Relaxed structures from a DFT study of TaNF adsorbed on N-terminated ε-TaN(10-11)

They can include metastable forms and reference structures, such as a clean host or a free molecule. Learned potentials proposed many of the starting structures, and made any amorphous part.

A slab (FN49Ta49), relaxed in rev-vdW-DF2 with the first 56 atoms held:
99
Lattice="10.7408 0 0 0 10.4199 0 0 0 25" pbc="T T F"
N 3.712 1.023 6
N 9.083 3.628 6
N 3.712 6.233 6
N 9.083 8.838 6
Ta 5.541 0 6.553
Ta 0.17 2.605 6.553
Ta 5.541 5.21 6.553
Ta 0.17 7.815 6.553
Ta 2.224 0 6.961
N 7.594 0.559 6.961
Ta 7.594 2.605 6.961
N 2.224 3.164 6.961
Ta 2.224 5.21 6.961
N 7.594 5.769 6.961
Ta 7.594 7.815 6.961
N 2.224 8.374 6.961
Ta 9.648 0 7.369
Ta 4.277 2.605 7.369
Ta 9.648 5.21 7.369
Ta 4.277 7.815 7.369
N 0.735 1.023 7.922
N 6.106 3.628 7.922
N 0.735 6.233 7.922
N 6.106 8.838 7.922
N 5.292 1.023 8.447
N 10.662 3.628 8.447
N 5.292 6.233 8.447
N 10.662 8.838 8.447
Ta 7.12 0 9
Ta 1.75 2.605 9
Ta 7.12 5.21 9
Ta 1.75 7.815 9
Ta 3.803 0 9.408
N 9.174 0.559 9.408
Ta 9.174 2.605 9.408
N 3.803 3.164 9.408
Ta 3.803 5.21 9.408
N 9.174 5.769 9.408
Ta 9.174 7.815 9.408
N 3.803 8.374 9.408
Ta 0.486 0 9.816
Ta 5.857 2.605 9.816
Ta 0.486 5.21 9.816
Ta 5.857 7.815 9.816
N 2.315 1.023 10.369
N 7.685 3.628 10.369
N 2.315 6.233 10.369
N 7.685 8.838 10.369
N 6.872 1.023 10.894
N 1.501 3.628 10.894
N 6.872 6.233 10.894
N 1.501 8.838 10.894
Ta 8.7 0 11.447
Ta 3.33 2.605 11.447
Ta 8.7 5.21 11.447
Ta 3.33 7.815 11.447
N 0.009 0.553 11.842
N 5.388 3.164 11.844
Ta 0.028 7.79 11.85
Ta 0.014 2.597 11.857
Ta 5.386 5.204 11.854
N 0.011 5.751 11.862
N 5.384 8.377 11.863
Ta 5.401 10.414 11.866
Ta 7.437 2.6 12.277
Ta 2.064 5.214 12.265
Ta 7.438 7.817 12.272
Ta 2.06 10.417 12.264
N 3.892 1.021 12.794
N 9.261 3.627 12.805
N 3.901 6.238 12.802
N 9.282 8.821 12.783
N 8.438 0.979 13.317
N 3.03 3.621 13.324
N 8.416 6.214 13.333
N 3.052 8.829 13.347
Ta 4.899 2.659 13.886
Ta 10.349 5.188 13.943
Ta 4.977 7.856 13.944
Ta 10.361 10.393 13.901
N 1.63 0.556 14.336
Ta 1.506 2.574 14.265
Ta 6.857 5.269 14.278
N 1.627 5.783 14.328
Ta 1.51 7.798 14.27
N 7.028 8.398 14.345
N 6.965 3.232 14.384
Ta 6.971 10.403 14.383
Ta 3.705 0.059 14.587
Ta 3.722 5.25 14.605
Ta 9.112 7.828 14.593
Ta 9.106 2.539 14.677
N 0.02 3.527 15.167
N 5.373 6.228 15.161
N 0.015 8.787 15.151
N 5.332 1.067 15.314
N 8.047 1.228 15.949
Ta 6.535 2.334 16.222
F 6.258 2.92 18.008

A slab (FN49Ta49), relaxed in rev-vdW-DF2 with the first 56 atoms held:
99
Lattice="10.7408 0 0 0 10.4199 0 0 0 25" pbc="T T F"
N 3.712 1.023 6
N 9.083 3.628 6
N 3.712 6.233 6
N 9.083 8.838 6
Ta 5.541 0 6.553
Ta 0.17 2.605 6.553
Ta 5.541 5.21 6.553
Ta 0.17 7.815 6.553
Ta 2.224 0 6.961
N 7.594 0.559 6.961
Ta 7.594 2.605 6.961
N 2.224 3.164 6.961
Ta 2.224 5.21 6.961
N 7.594 5.769 6.961
Ta 7.594 7.815 6.961
N 2.224 8.374 6.961
Ta 9.648 0 7.369
Ta 4.277 2.605 7.369
Ta 9.648 5.21 7.369
Ta 4.277 7.815 7.369
N 0.735 1.023 7.922
N 6.106 3.628 7.922
N 0.735 6.233 7.922
N 6.106 8.838 7.922
N 5.292 1.023 8.447
N 10.662 3.628 8.447
N 5.292 6.233 8.447
N 10.662 8.838 8.447
Ta 7.12 0 9
Ta 1.75 2.605 9
Ta 7.12 5.21 9
Ta 1.75 7.815 9
Ta 3.803 0 9.408
N 9.174 0.559 9.408
Ta 9.174 2.605 9.408
N 3.803 3.164 9.408
Ta 3.803 5.21 9.408
N 9.174 5.769 9.408
Ta 9.174 7.815 9.408
N 3.803 8.374 9.408
Ta 0.486 0 9.816
Ta 5.857 2.605 9.816
Ta 0.486 5.21 9.816
Ta 5.857 7.815 9.816
N 2.315 1.023 10.369
N 7.685 3.628 10.369
N 2.315 6.233 10.369
N 7.685 8.838 10.369
N 6.872 1.023 10.894
N 1.501 3.628 10.894
N 6.872 6.233 10.894
N 1.501 8.838 10.894
Ta 8.7 0 11.447
Ta 3.33 2.605 11.447
Ta 8.7 5.21 11.447
Ta 3.33 7.815 11.447
Ta 0.031 2.578 11.85
N 5.391 3.164 11.849
N 5.376 8.379 11.832
Ta 5.383 0.001 11.858
N 0.02 0.54 11.87
Ta 5.397 5.204 11.861
N 0.012 5.767 11.853
Ta 0.009 7.811 11.862
Ta 7.443 7.79 12.247
Ta 2.084 0.009 12.291
Ta 7.452 2.606 12.265
Ta 2.062 5.207 12.269
N 3.899 1.04 12.809
N 9.296 3.614 12.787
N 3.889 6.224 12.788
N 9.253 8.839 12.808
N 8.411 0.989 13.35
N 3.055 3.619 13.345
N 8.453 6.199 13.345
N 3.025 8.812 13.368
Ta 4.996 2.65 13.917
Ta 10.362 5.195 13.929
Ta 4.91 7.823 13.856
Ta 10.355 10.406 13.947
N 6.934 8.351 14.204
N 1.65 0.588 14.339
Ta 1.513 2.59 14.274
N 7.042 3.214 14.312
Ta 6.915 5.211 14.283
N 1.637 5.783 14.338
Ta 1.45 7.793 14.271
Ta 6.871 10.407 14.286
Ta 9.108 2.636 14.597
Ta 3.74 5.239 14.597
Ta 3.792 0.003 14.67
Ta 9.009 7.806 14.692
N 5.435 1.078 15.112
N 0.016 3.566 15.159
N 10.707 8.757 15.167
N 5.411 6.24 15.298
N 4.849 8.954 15.683
Ta 6.343 7.785 16.239
F 6.476 7.575 18.116

A slab (FN49Ta49), relaxed in rev-vdW-DF2 with the first 56 atoms held:
99
Lattice="10.7408 0 0 0 10.4199 0 0 0 25" pbc="T T F"
N 3.712 1.023 6
N 9.083 3.628 6
N 3.712 6.233 6
N 9.083 8.838 6
Ta 5.541 0 6.553
Ta 0.17 2.605 6.553
Ta 5.541 5.21 6.553
Ta 0.17 7.815 6.553
Ta 2.224 0 6.961
N 7.594 0.559 6.961
Ta 7.594 2.605 6.961
N 2.224 3.164 6.961
Ta 2.224 5.21 6.961
N 7.594 5.769 6.961
Ta 7.594 7.815 6.961
N 2.224 8.374 6.961
Ta 9.648 0 7.369
Ta 4.277 2.605 7.369
Ta 9.648 5.21 7.369
Ta 4.277 7.815 7.369
N 0.735 1.023 7.922
N 6.106 3.628 7.922
N 0.735 6.233 7.922
N 6.106 8.838 7.922
N 5.292 1.023 8.447
N 10.662 3.628 8.447
N 5.292 6.233 8.447
N 10.662 8.838 8.447
Ta 7.12 0 9
Ta 1.75 2.605 9
Ta 7.12 5.21 9
Ta 1.75 7.815 9
Ta 3.803 0 9.408
N 9.174 0.559 9.408
Ta 9.174 2.605 9.408
N 3.803 3.164 9.408
Ta 3.803 5.21 9.408
N 9.174 5.769 9.408
Ta 9.174 7.815 9.408
N 3.803 8.374 9.408
Ta 0.486 0 9.816
Ta 5.857 2.605 9.816
Ta 0.486 5.21 9.816
Ta 5.857 7.815 9.816
N 2.315 1.023 10.369
N 7.685 3.628 10.369
N 2.315 6.233 10.369
N 7.685 8.838 10.369
N 6.872 1.023 10.894
N 1.501 3.628 10.894
N 6.872 6.233 10.894
N 1.501 8.838 10.894
Ta 8.7 0 11.447
Ta 3.33 2.605 11.447
Ta 8.7 5.21 11.447
Ta 3.33 7.815 11.447
N 0.009 0.562 11.843
Ta 5.392 5.192 11.847
Ta 0.018 2.6 11.861
N 5.388 3.153 11.864
N 0.012 5.766 11.86
Ta 0.022 7.81 11.869
N 5.378 8.368 11.853
Ta 5.39 10.41 11.86
Ta 7.443 2.611 12.271
Ta 2.071 5.21 12.259
Ta 7.438 7.809 12.253
Ta 2.057 10.419 12.275
N 3.903 1.02 12.804
N 9.267 3.632 12.8
N 3.905 6.224 12.786
N 9.283 8.851 12.811
N 3.051 3.613 13.325
N 8.408 6.205 13.345
N 3.033 8.802 13.347
N 8.396 0.995 13.352
Ta 10.326 0.032 13.9
Ta 4.989 2.607 13.942
Ta 10.34 5.211 13.93
Ta 4.952 7.821 13.922
N 1.617 0.6 14.323
Ta 1.521 2.62 14.266
N 6.998 3.202 14.327
Ta 6.858 5.213 14.269
N 1.63 5.797 14.309
Ta 1.51 7.793 14.288
N 6.967 8.364 14.281
Ta 6.884 10.377 14.313
Ta 3.732 0.033 14.606
Ta 3.717 5.244 14.595
Ta 8.991 7.867 14.621
Ta 9.044 2.616 14.676
N 0.029 3.587 15.129
N 5.378 0.962 15.175
N 5.366 6.187 15.154
N 0.091 8.832 15.37
N 9.479 0.971 15.787
Ta 9.688 9.729 16.657
F 9.445 9.429 18.521
